Relaxed structures from a DFT study of these cases:
- a Se vacancy with added F near the interface of amorphous HfO2 on monolayer WSe2
- a Se vacancy near the interface of amorphous HfO2 on monolayer WSe2

They can include metastable forms and reference structures, such as a clean host or a free molecule. Learned potentials proposed many of the starting structures, and made any amorphous part.

A periodic cell (FH8Hf50O104Se32W16, charge -1), relaxed in r2SCAN+rVV10:
211
Lattice="13.1978 0 0 0 11.4296 0 0 0 20.1295" pbc="T T T"
Se 6.852 3.542 1.427
Se 1.828 0.683 1.504
Se 5.169 0.7 1.451
Se 8.532 0.685 1.451
Se 11.806 0.693 1.517
Se 0.232 3.539 1.525
Se 3.48 3.515 1.508
Se 10.198 3.53 1.494
Se 1.87 6.39 1.537
Se 5.148 6.39 1.478
Se 8.522 6.412 1.467
Se 11.821 6.38 1.525
Se 0.234 9.242 1.52
Se 3.489 9.261 1.498
Se 6.88 9.269 1.476
Se 10.179 9.26 1.5
W 5.187 2.615 3.104
W 8.509 2.592 3.11
W 6.848 5.445 3.096
W 5.185 8.326 3.108
W 8.51 8.315 3.14
W 3.503 11.162 3.123
W 6.854 11.186 3.107
W 1.867 2.569 3.195
W 11.795 2.58 3.2
W 0.236 5.432 3.208
W 3.52 5.427 3.164
W 10.155 5.436 3.155
W 1.887 8.3 3.189
W 11.795 8.287 3.185
W 0.228 11.147 3.199
W 10.153 11.167 3.159
Se 5.156 0.71 4.717
Se 8.489 0.7 4.785
Se 3.55 3.522 4.827
Se 6.859 3.548 4.752
Se 10.115 3.537 4.83
Se 5.203 6.412 4.753
Se 8.477 6.394 4.783
Se 3.563 9.271 4.817
Se 6.837 9.284 4.778
Se 10.133 9.26 4.835
Se 1.895 0.658 4.852
Se 11.777 0.673 4.867
Se 0.234 3.531 4.879
Se 1.894 6.393 4.853
Se 11.772 6.386 4.864
Se 0.238 9.238 4.866
F 6.588 0.202 6.848
H 5.807 6.675 7.043
H 2.828 5.657 7.191
O 5.484 3.348 7.293
H 8.537 7.025 7.342
H 0.42 0.341 7.533
O 3.553 6.065 7.682
O 0.179 10.845 7.713
O 0.999 2.083 7.768
O 11.038 2.489 7.86
O 6.158 6.313 7.869
O 8.456 7.715 8.015
Hf 6.028 1.603 8.109
O 2.879 9.363 8.183
O 4.042 0.896 8.257
O 13.15 5.04 8.485
O 1.084 7.664 8.548
Hf 12.756 3.161 8.639
O 8.064 1.391 8.662
Hf 5.073 4.659 8.718
O 11.983 8.638 8.928
Hf 2.46 1.874 9.074
O 3.228 3.773 9.137
O 10.732 6.387 9.067
Hf 3.038 7.506 9.092
Hf 0.703 9.646 9.126
Hf 10.06 8.256 9.346
O 5.059 8.529 9.338
Hf 4.077 10.478 9.345
Hf 10.008 2.013 9.407
O 5.988 11.299 9.395
Hf 6.867 7.492 9.473
Hf 12.787 6.683 9.573
O 8.853 3.745 9.658
O 5.869 2.976 9.762
O 9.967 11.212 9.783
O 2.131 11.378 9.803
O 8.163 9.202 9.88
Hf 7.884 11.243 9.99
O 0.914 2.925 10.244
O 6.546 5.546 10.17
O 4.097 6.005 10.221
O 11.854 1.337 10.311
O 11.376 3.645 10.357
Hf 9.978 5.179 10.649
O 1.661 6.226 10.61
O 2.32 9.013 10.607
O 8.861 7.027 10.772
O 13.133 10.562 10.949
Hf 7.362 3.269 11.035
Hf 2.428 4.369 10.986
O 3.234 2.04 11.117
O 8.472 1.421 11.239
O 13.173 8.026 11.199
O 10.551 8.969 11.254
O 11.646 6.059 11.43
O 4.219 10.71 11.444
Hf 11.249 11.097 11.383
O 6.429 7.844 11.595
Hf 12.709 2.649 11.829
O 7.123 10.461 11.775
Hf 5.287 6.049 11.878
Hf 1.789 10.992 11.858
Hf 1.771 7.733 12.131
Hf 8.49 8.727 12.101
O 8.946 4.312 12.172
O 6.33 1.897 12.352
O 0.946 4.229 12.396
O 3.831 4.639 12.385
Hf 4.427 1.274 12.459
O 6.423 4.448 12.494
O 3.86 7.779 12.477
Hf 5.317 9.352 12.625
O 0.821 1.234 12.67
Hf 11.752 7.653 12.67
O 11.319 1.238 12.772
O 9.422 10.652 12.919
Hf 7.683 0.515 13.179
O 1.427 9.486 13.17
O 2.994 0.164 13.426
O 11.832 3.713 13.359
O 9.8 8.047 13.539
O 0.486 7.103 13.613
O 5.638 11.281 13.649
O 7.2 8.905 13.745
O 11.966 9.536 13.684
O 8.591 2.242 13.884
Hf 7.887 4.216 13.943
O 3.717 2.473 14.005
Hf 0.093 5.046 14.133
O 8.028 6.22 14.105
O 5.269 6.284 14.056
O 11.492 6.199 14.18
Hf 10.578 2.396 14.264
Hf 4.288 4.359 14.433
Hf 1.901 1.523 14.487
O 2.683 5.599 14.562
O 4.834 8.987 14.634
O 0.718 3.123 14.849
Hf 10.283 10.015 14.785
O 6.25 3.873 15.069
Hf 6.67 7.507 15.094
Hf 0.374 9.379 15.085
O 9.649 4.268 15.166
Hf 9.795 6.491 15.17
Hf 3.524 7.292 15.233
O 7.721 11.341 15.165
O 10.274 0.63 15.307
O 1.216 11.243 15.465
Hf 5.644 10.723 15.582
O 2.146 8.642 15.773
O 10.169 8.352 15.976
O 11.531 2.591 16.115
O 11.945 10.271 16.084
O -0.001 5.173 16.156
O 5.205 7.084 16.398
O 2.3 2.079 16.5
O 4.225 3.99 16.538
O 7.973 6.815 16.456
O 6.071 1.153 16.649
O 6.686 9.323 16.605
O 13.005 7.969 16.738
O 4.019 11.078 16.813
O 8.139 2.877 16.892
Hf 0.26 3.215 16.91
Hf 8.312 0.794 16.965
O 2.958 6.567 17.044
Hf 6.195 3.383 17.061
O 10.248 5.851 17.112
Hf 11.415 0.575 17.153
O 9.6 10.633 17.224
Hf 10.119 3.739 17.262
Hf 1.951 0.14 17.422
O 0.097 1.183 17.621
Hf 1.712 8.001 17.805
Hf 10.744 8.943 17.837
Hf 12.401 6.145 17.863
O 9.986 1.702 18.003
Hf 3.217 3.115 18.101
O 6.451 5.124 18.056
O 11.925 4.117 18.165
Hf 4.735 6.46 18.212
Hf 8.149 6.417 18.341
O 1.393 9.939 18.318
Hf 5.082 0.51 18.434
O 1.419 3.75 18.402
O 7.294 0.056 18.549
O 8.863 8.362 18.63
Hf 7.074 9.426 18.556
O 5.227 2.588 18.664
O 11.738 10.558 18.736
O 3.118 1.124 18.803
O 9.011 4.573 18.919
O 0.829 6.61 18.857
O 6.453 7.489 18.898
O 11.347 7.463 18.917
O 3.629 8.082 18.885
H 12.681 10.411 18.94
O 3.598 4.988 19.123
H 4.139 8.917 19.1
O 5.242 10.072 19.128
H 2.672 5.301 19.195
H 8.474 3.97 19.451

A periodic cell (FH8Hf50O104Se32W16, charge -1), relaxed in r2SCAN+rVV10:
211
Lattice="13.1978 0 0 0 11.4296 0 0 0 20.1295" pbc="T T T"
Se 5.194 0.527 1.447
Se 8.557 0.502 1.426
Se 6.872 3.358 1.424
Se 1.861 0.502 1.476
Se 11.844 0.519 1.478
Se 3.523 3.338 1.492
Se 0.261 3.358 1.492
Se 10.21 3.351 1.465
Se 1.901 6.206 1.519
Se 5.179 6.213 1.465
Se 8.538 6.243 1.451
Se 11.844 6.195 1.494
Se 0.265 9.06 1.491
Se 3.521 9.072 1.485
Se 6.899 9.094 1.462
Se 10.205 9.066 1.465
W 5.214 2.423 3.113
W 8.534 2.406 3.094
W 3.549 5.245 3.149
W 6.873 5.267 3.085
W 10.177 5.256 3.129
W 5.212 8.141 3.101
W 8.537 8.139 3.123
W 3.524 10.972 3.102
W 6.884 11.003 3.091
W 10.197 10.975 3.11
W 1.895 2.39 3.166
W 11.819 2.403 3.163
W 0.26 5.248 3.177
W 1.91 8.117 3.169
W 11.822 8.105 3.153
W 0.258 10.968 3.166
Se 5.17 0.482 4.713
Se 8.56 0.491 4.739
Se 6.889 3.373 4.74
Se 5.228 6.223 4.744
Se 1.917 0.48 4.827
Se 11.806 0.495 4.827
Se 0.255 3.35 4.844
Se 3.566 3.337 4.814
Se 10.144 3.356 4.802
Se 1.912 6.206 4.829
Se 8.507 6.218 4.768
Se 11.798 6.204 4.833
Se 0.26 9.063 4.838
Se 3.581 9.083 4.802
Se 6.868 9.103 4.768
Se 10.171 9.082 4.805
F 6.832 1.149 6.556
H 5.757 6.812 7.013
H 2.777 5.77 7.23
O 5.418 3.515 7.311
H 8.534 7.088 7.341
H 0.404 0.42 7.516
O 3.509 6.18 7.711
O 0.166 10.923 7.693
O 0.992 2.162 7.777
O 6.108 6.459 7.841
O 11.044 2.55 7.876
O 8.458 7.779 8.013
Hf 6.004 1.802 8.169
O 2.859 9.458 8.203
O 4.061 1.018 8.296
O 13.154 5.131 8.482
Hf 12.757 3.256 8.642
O 1.071 7.756 8.564
Hf 5.031 4.811 8.72
O 8.013 1.549 8.818
O 11.973 8.715 8.938
Hf 2.443 1.964 9.091
O 10.736 6.451 9.088
Hf 3.012 7.603 9.139
Hf 0.687 9.739 9.116
O 6.069 11.239 9.104
O 3.2 3.866 9.151
Hf 4.104 10.564 9.31
Hf 10.026 2.09 9.432
Hf 10.056 8.314 9.351
O 5.015 8.597 9.36
Hf 6.841 7.597 9.457
Hf 12.785 6.762 9.592
O 8.873 3.838 9.666
O 2.122 0.03 9.796
O 5.858 3.136 9.788
O 9.94 11.275 9.77
O 8.168 9.258 9.89
Hf 7.875 11.299 9.993
O 6.504 5.698 10.131
O 11.829 1.39 10.344
O 0.898 3.003 10.254
O 4.041 6.07 10.268
O 11.383 3.706 10.361
O 1.627 6.308 10.633
O 2.285 9.1 10.64
Hf 9.982 5.253 10.679
O 8.861 7.079 10.795
O 13.109 10.635 10.946
Hf 7.414 3.269 11.025
Hf 2.429 4.451 11.003
O 3.217 2.122 11.128
O 13.144 8.099 11.228
O 8.518 1.45 11.305
O 10.535 9.031 11.258
O 11.658 6.112 11.448
O 4.276 10.81 11.391
Hf 11.219 11.151 11.4
O 6.407 7.919 11.592
O 7.09 10.531 11.749
Hf 12.7 2.714 11.844
Hf 1.761 11.06 11.839
Hf 5.294 6.099 11.877
Hf 8.473 8.774 12.101
O 8.987 4.311 12.191
Hf 1.738 7.808 12.156
O 6.321 1.919 12.3
O 0.941 4.302 12.411
O 6.474 4.502 12.429
O 3.855 4.667 12.395
Hf 4.413 1.341 12.458
O 3.832 7.851 12.489
Hf 5.295 9.413 12.618
O 0.807 1.298 12.677
Hf 11.726 7.714 12.689
O 11.305 1.287 12.794
O 9.396 10.691 12.923
Hf 7.678 0.557 13.181
O 1.392 9.57 13.176
O 2.985 0.206 13.398
O 11.842 3.758 13.391
O 9.772 8.085 13.537
O 0.46 7.204 13.663
O 7.165 8.959 13.735
O 11.922 9.601 13.676
O 5.629 11.338 13.66
O 8.549 2.28 13.916
Hf 7.869 4.262 13.93
O 3.705 2.516 14.021
O 5.257 6.317 14.04
O 8.017 6.263 14.084
Hf 0.1 5.108 14.157
O 11.485 6.242 14.187
Hf 10.554 2.45 14.269
Hf 1.896 1.559 14.49
Hf 4.25 4.408 14.45
O 2.643 5.66 14.541
O 4.808 9.031 14.635
Hf 10.234 10.073 14.81
O 0.746 3.184 14.866
O 6.219 3.898 15.038
Hf 6.66 7.543 15.086
Hf 0.347 9.426 15.06
O 9.634 4.308 15.165
Hf 9.782 6.523 15.169
Hf 3.501 7.343 15.227
O 7.747 11.324 15.16
O 10.239 0.691 15.328
O 1.22 11.274 15.46
Hf 5.657 10.739 15.577
O 2.09 8.657 15.782
O 10.161 8.381 15.963
O 11.534 2.626 16.11
O 11.94 10.328 16.055
O 13.186 5.22 16.182
O 7.959 6.82 16.436
O 5.188 7.096 16.373
O 2.309 2.096 16.506
O 4.214 4.028 16.549
O 6.084 1.162 16.629
O 6.693 9.314 16.582
O 12.916 8.033 16.815
O 4.028 11.09 16.81
Hf 8.331 0.807 16.947
O 8.14 2.89 16.876
Hf 0.261 3.246 16.916
Hf 6.193 3.389 17.034
O 2.939 6.591 17.03
O 10.231 5.876 17.123
Hf 11.421 0.603 17.158
O 9.631 10.636 17.205
Hf 10.113 3.757 17.262
Hf 1.961 0.158 17.419
O 0.104 1.211 17.619
Hf 1.699 8.024 17.814
Hf 10.814 8.935 17.81
Hf 12.389 6.152 17.914
O 9.987 1.722 18.007
O 6.453 5.125 18.029
Hf 3.222 3.124 18.114
O 11.916 4.127 18.179
Hf 4.735 6.457 18.186
Hf 8.163 6.42 18.322
O 1.403 9.964 18.329
Hf 5.097 0.508 18.426
O 1.423 3.768 18.409
O 7.305 0.049 18.519
Hf 7.094 9.417 18.534
O 5.239 2.59 18.643
O 8.877 8.357 18.596
O 11.764 10.566 18.717
O 3.131 1.129 18.803
O 3.636 8.094 18.848
O 9.008 4.568 18.915
O 0.834 6.629 18.872
O 6.452 7.484 18.87
H 12.709 10.433 18.927
O 11.329 7.465 18.957
O 3.601 4.996 19.126
H 4.154 8.924 19.07
O 5.26 10.066 19.11
H 2.676 5.309 19.204
H 8.466 3.963 19.44

A periodic cell (FH8Hf50O104Se32W16, charge +1), relaxed in r2SCAN+rVV10:
211
Lattice="13.1978 0 0 0 11.4296 0 0 0 20.1295" pbc="T T T"
Se 8.713 0.598 1.514
Se 0.433 3.437 1.544
Se 7.041 3.451 1.496
Se 10.373 3.454 1.501
Se 5.331 6.303 1.54
Se 12.003 6.324 1.52
Se 8.695 6.365 1.493
Se 10.358 9.187 1.536
Se 12.011 0.603 1.551
Se 3.701 3.401 1.605
Se 2.069 6.299 1.562
Se 0.45 9.184 1.58
Se 7.034 9.214 1.566
Se 2.157 0.537 1.818
Se 5.316 0.585 1.795
Se 3.707 9.278 1.792
W 7.06 5.367 3.147
W 8.719 2.518 3.165
W 11.974 2.508 3.217
W 0.401 5.347 3.209
W 3.698 5.324 3.227
W 10.344 5.372 3.156
W 5.42 8.166 3.234
W 11.988 8.216 3.213
W 8.694 8.25 3.194
W 10.353 11.092 3.208
W 2.017 2.552 3.301
W 5.444 2.622 3.264
W 2.023 8.131 3.273
W 0.348 11.065 3.302
W 7.148 11.1 3.256
W 3.769 11.067 3.708
Se 10.325 3.496 4.849
Se 5.412 6.237 4.832
Se 8.699 6.324 4.817
Se 11.912 0.631 4.933
Se 8.777 0.652 4.899
Se 5.689 0.81 4.92
Se 0.346 3.508 4.928
Se 3.718 3.468 4.94
Se 7.151 3.54 4.858
Se 2.022 6.227 4.908
Se 11.948 6.309 4.872
Se 3.724 8.843 4.932
Se 7.067 9.166 4.905
Se 10.338 9.176 4.875
Se 1.844 0.709 4.976
Se 0.393 9.131 4.95
F 3.86 11.043 5.879
H 5.715 6.777 7.089
O 5.487 3.471 7.249
H 2.722 5.634 7.378
H 8.499 6.99 7.358
H 0.367 0.382 7.56
O 3.502 6.11 7.695
O 0.134 10.873 7.676
O 0.937 2.115 7.761
O 10.983 2.522 7.819
O 6.083 6.374 7.886
O 8.404 7.711 7.994
Hf 5.968 1.76 8.111
O 2.813 9.401 8.199
O 4.035 1.025 8.314
O 7.975 1.38 8.449
O 13.107 5.074 8.466
O 1.042 7.695 8.549
Hf 12.687 3.202 8.629
Hf 4.994 4.739 8.722
O 11.939 8.661 8.909
O 6.038 11.154 8.911
O 10.685 6.409 9.033
Hf 2.387 1.925 9.091
O 3.164 3.832 9.117
Hf 2.989 7.552 9.146
Hf 0.652 9.677 9.105
Hf 10.012 8.275 9.314
O 4.996 8.548 9.347
Hf 4.074 10.518 9.26
Hf 9.929 2.038 9.355
Hf 6.829 7.504 9.485
O 8.776 3.765 9.603
Hf 12.739 6.715 9.566
O 5.806 2.942 9.708
O 9.871 11.229 9.713
O 8.11 9.21 9.838
O 2.088 11.426 9.787
Hf 7.809 11.238 9.871
O 0.838 2.954 10.235
O 6.493 5.509 10.165
O 4.068 6.04 10.227
O 11.75 1.359 10.281
O 11.306 3.668 10.323
Hf 9.921 5.205 10.605
O 1.634 6.27 10.606
O 2.238 9.064 10.631
O 8.793 7.046 10.731
O 13.052 10.595 10.921
Hf 7.307 3.343 11.022
Hf 2.368 4.388 11.006
O 8.376 1.465 11.085
O 3.172 2.158 11.119
O 13.113 8.042 11.204
O 10.486 8.993 11.22
O 4.27 10.796 11.331
Hf 11.159 11.122 11.348
O 11.572 6.085 11.405
O 6.384 7.859 11.579
O 7.055 10.512 11.674
Hf 12.636 2.669 11.817
Hf 1.697 11.011 11.825
Hf 5.225 6.082 11.901
O 8.859 4.351 12.124
Hf 1.707 7.758 12.144
Hf 8.438 8.76 12.071
O 6.278 1.927 12.287
Hf 4.374 1.316 12.419
O 0.876 4.266 12.39
O 3.751 4.702 12.409
O 3.813 7.821 12.435
O 6.338 4.465 12.511
Hf 5.258 9.387 12.582
O 0.755 1.265 12.656
O 11.25 1.254 12.747
Hf 11.685 7.673 12.665
O 9.359 10.68 12.874
Hf 7.628 0.536 13.115
O 1.358 9.52 13.173
O 2.942 0.184 13.352
O 11.782 3.724 13.355
O 9.725 8.066 13.51
O 0.428 7.126 13.626
O 5.59 11.312 13.602
O 7.124 8.952 13.702
O 11.894 9.549 13.669
O 8.544 2.262 13.798
Hf 7.835 4.237 13.935
O 3.68 2.492 13.995
Hf 0.031 5.068 14.144
O 7.967 6.24 14.093
O 5.207 6.321 14.07
O 11.43 6.21 14.16
Hf 10.522 2.413 14.253
Hf 4.252 4.379 14.448
Hf 1.864 1.545 14.465
O 2.652 5.623 14.62
O 4.769 9.014 14.614
Hf 10.214 10.047 14.783
O 0.691 3.15 14.85
O 6.218 3.896 15.078
O 9.595 4.273 15.146
Hf 6.616 7.545 15.077
Hf 0.324 9.416 15.058
O 7.691 11.352 15.101
Hf 9.738 6.507 15.158
O 10.204 0.667 15.307
Hf 3.474 7.315 15.284
O 1.204 11.255 15.447
Hf 5.616 10.745 15.536
O 2.034 8.614 15.814
O 10.148 8.362 15.942
O 11.915 10.318 16.038
O 11.499 2.608 16.105
O 13.137 5.204 16.172
O 7.928 6.855 16.436
O 5.176 7.125 16.423
O 2.278 2.085 16.49
O 4.205 3.996 16.548
O 6.051 1.147 16.618
O 6.658 9.356 16.579
O 3.997 11.07 16.802
Hf 8.297 0.787 16.92
O 8.116 2.872 16.873
Hf 0.232 3.234 16.907
O 12.866 8.027 16.863
Hf 11.387 0.589 17.143
Hf 6.18 3.398 17.071
O 10.186 5.854 17.106
O 2.939 6.616 17.118
O 9.597 10.611 17.173
Hf 10.084 3.735 17.259
Hf 1.926 0.155 17.412
O 0.074 1.2 17.613
Hf 10.802 8.918 17.794
Hf 12.355 6.137 17.921
Hf 1.66 8.025 17.87
O 9.954 1.698 17.997
Hf 3.201 3.114 18.096
O 6.436 5.141 18.058
O 11.886 4.109 18.181
Hf 4.73 6.49 18.245
Hf 8.163 6.438 18.311
Hf 5.064 0.494 18.392
O 1.412 3.781 18.387
O 1.371 9.97 18.351
O 7.295 0.066 18.522
Hf 7.079 9.439 18.522
O 8.858 8.379 18.605
O 5.223 2.564 18.666
O 11.732 10.557 18.715
O 3.1 1.123 18.802
O 8.991 4.573 18.929
O 0.781 6.628 18.918
O 6.452 7.508 18.913
H 12.684 10.431 18.902
O 11.254 7.423 18.958
O 3.583 8.075 19.024
O 3.624 4.969 19.164
H 2.698 5.284 19.218
H 4.091 8.91 19.217
O 5.267 10.105 19.187
H 8.424 3.973 19.431

A periodic cell (FH8Hf50O104Se32W16, net moment 1 μB), relaxed in r2SCAN+rVV10:
211
Lattice="13.1978 0 0 0 11.4296 0 0 0 20.1295" pbc="T T T"
Se 8.544 0.486 1.436
Se 6.866 3.346 1.436
Se 1.86 0.491 1.487
Se 5.186 0.511 1.471
Se 11.837 0.503 1.484
Se 0.25 3.346 1.497
Se 3.522 3.322 1.507
Se 10.199 3.338 1.482
Se 1.899 6.195 1.53
Se 5.172 6.2 1.484
Se 8.528 6.228 1.47
Se 11.835 6.181 1.501
Se 0.254 9.046 1.497
Se 3.518 9.048 1.492
Se 6.892 9.079 1.478
Se 10.193 9.053 1.483
W 5.221 2.418 3.134
W 8.52 2.382 3.111
W 10.171 5.25 3.144
W 6.861 5.252 3.104
W 5.211 8.133 3.118
W 8.525 8.118 3.143
W 3.513 10.936 3.114
W 6.875 10.986 3.11
W 10.19 10.973 3.123
W 1.876 2.385 3.178
W 11.814 2.381 3.175
W 0.258 5.236 3.185
W 3.539 5.221 3.166
W 1.894 8.109 3.182
W 11.818 8.084 3.165
W 0.257 10.955 3.177
Se 5.156 0.465 4.725
Se 1.91 0.47 4.837
Se 8.551 0.475 4.761
Se 11.802 0.479 4.843
Se 3.558 3.319 4.834
Se 10.139 3.341 4.813
Se 6.887 3.361 4.764
Se 1.904 6.196 4.843
Se 5.216 6.207 4.762
Se 8.499 6.2 4.79
Se 11.796 6.19 4.849
Se 3.57 9.061 4.822
Se 6.862 9.089 4.793
Se 10.166 9.07 4.814
Se 0.243 3.339 4.858
Se 0.249 9.051 4.854
F 6.807 1.161 6.529
H 5.702 6.857 7.048
O 5.426 3.523 7.303
H 2.724 5.706 7.352
H 8.538 7.056 7.371
H 0.408 0.424 7.532
O 3.496 6.17 7.706
O 0.177 10.918 7.673
O 0.989 2.168 7.775
O 6.088 6.474 7.845
O 11.046 2.554 7.873
O 8.457 7.771 8.016
Hf 6.008 1.805 8.172
O 2.87 9.459 8.192
O 4.061 1.027 8.289
O 13.157 5.136 8.471
O 1.074 7.761 8.562
Hf 12.755 3.263 8.65
Hf 5.03 4.814 8.725
O 8.025 1.535 8.785
O 11.974 8.719 8.934
Hf 2.444 1.969 9.091
O 3.199 3.873 9.149
O 10.737 6.455 9.084
Hf 3.017 7.611 9.143
Hf 0.685 9.742 9.116
O 6.068 11.247 9.098
Hf 4.104 10.57 9.308
Hf 10.023 2.09 9.431
Hf 10.056 8.318 9.355
O 5.017 8.603 9.364
Hf 6.843 7.598 9.467
Hf 12.786 6.765 9.591
O 8.871 3.837 9.665
O 2.122 0.033 9.787
O 5.859 3.132 9.784
O 9.943 11.277 9.774
O 8.167 9.261 9.884
Hf 7.878 11.302 9.986
O 6.509 5.691 10.131
O 0.898 3.008 10.257
O 4.045 6.075 10.267
O 11.825 1.398 10.351
O 11.385 3.715 10.36
O 1.629 6.312 10.631
O 2.287 9.104 10.631
Hf 9.981 5.257 10.676
O 8.86 7.085 10.794
O 13.113 10.642 10.942
Hf 7.409 3.287 11.031
Hf 2.425 4.455 11.008
O 3.216 2.124 11.126
O 13.145 8.104 11.225
O 8.509 1.461 11.289
O 10.535 9.034 11.259
O 11.656 6.118 11.446
O 4.272 10.817 11.388
Hf 11.223 11.154 11.406
O 6.409 7.921 11.593
O 7.092 10.536 11.746
Hf 12.698 2.72 11.85
Hf 1.766 11.073 11.835
Hf 5.291 6.105 11.88
Hf 8.474 8.781 12.102
O 8.982 4.322 12.189
Hf 1.737 7.815 12.153
O 6.323 1.933 12.306
O 0.94 4.31 12.417
O 6.468 4.511 12.439
O 3.851 4.674 12.399
Hf 4.416 1.349 12.459
O 3.831 7.855 12.482
Hf 5.292 9.418 12.613
O 0.81 1.307 12.679
Hf 11.726 7.717 12.689
O 11.308 1.29 12.803
O 9.398 10.698 12.923
Hf 7.68 0.564 13.176
O 1.396 9.581 13.173
O 2.987 0.215 13.398
O 11.845 3.762 13.401
O 9.773 8.091 13.54
O 0.464 7.214 13.666
O 7.162 8.965 13.735
O 11.922 9.611 13.669
O 5.631 11.344 13.653
O 8.557 2.284 13.913
Hf 7.873 4.265 13.934
O 3.707 2.523 14.024
O 5.253 6.323 14.042
O 8.02 6.268 14.084
Hf 0.104 5.114 14.167
O 11.488 6.248 14.191
Hf 10.559 2.451 14.276
Hf 1.899 1.567 14.491
Hf 4.253 4.414 14.453
O 2.644 5.663 14.552
O 4.801 9.036 14.632
Hf 10.238 10.076 14.809
O 0.751 3.192 14.879
O 6.224 3.904 15.045
Hf 0.352 9.44 15.047
Hf 6.656 7.544 15.078
O 9.636 4.312 15.174
Hf 9.784 6.528 15.17
Hf 3.494 7.348 15.234
O 7.748 11.326 15.157
O 10.231 0.694 15.344
O 1.227 11.278 15.462
Hf 5.659 10.743 15.567
O 2.074 8.653 15.795
O 10.161 8.387 15.965
O 11.538 2.626 16.121
O 11.946 10.334 16.05
O 13.184 5.226 16.198
O 7.956 6.827 16.433
O 5.186 7.103 16.374
O 2.316 2.095 16.512
O 6.086 1.165 16.627
O 4.219 4.036 16.558
O 6.69 9.316 16.577
O 4.034 11.085 16.814
Hf 8.341 0.805 16.944
O 8.146 2.889 16.887
Hf 0.262 3.251 16.926
O 12.894 8.038 16.852
Hf 6.197 3.386 17.035
O 2.937 6.596 17.042
O 10.225 5.883 17.135
Hf 11.425 0.602 17.166
O 9.64 10.633 17.223
Hf 10.116 3.757 17.269
Hf 1.962 0.158 17.422
O 0.111 1.21 17.627
Hf 1.695 8.025 17.827
Hf 10.833 8.93 17.808
Hf 12.385 6.155 17.932
O 9.993 1.723 18.018
O 6.459 5.122 18.035
Hf 3.227 3.12 18.112
O 11.916 4.129 18.195
Hf 4.738 6.453 18.182
Hf 8.17 6.42 18.311
O 1.408 9.966 18.349
Hf 5.101 0.502 18.416
O 1.428 3.761 18.425
O 7.309 0.045 18.516
Hf 7.1 9.412 18.517
O 8.879 8.354 18.607
O 5.243 2.583 18.651
O 11.785 10.559 18.722
O 3.135 1.124 18.811
O 9.01 4.568 18.93
O 0.833 6.631 18.897
O 6.453 7.482 18.879
O 3.639 8.088 18.866
H 12.737 10.421 18.899
O 11.322 7.463 18.986
O 3.607 4.992 19.142
H 4.162 8.917 19.076
O 5.273 10.07 19.137
H 2.679 5.303 19.196
H 8.438 3.956 19.412
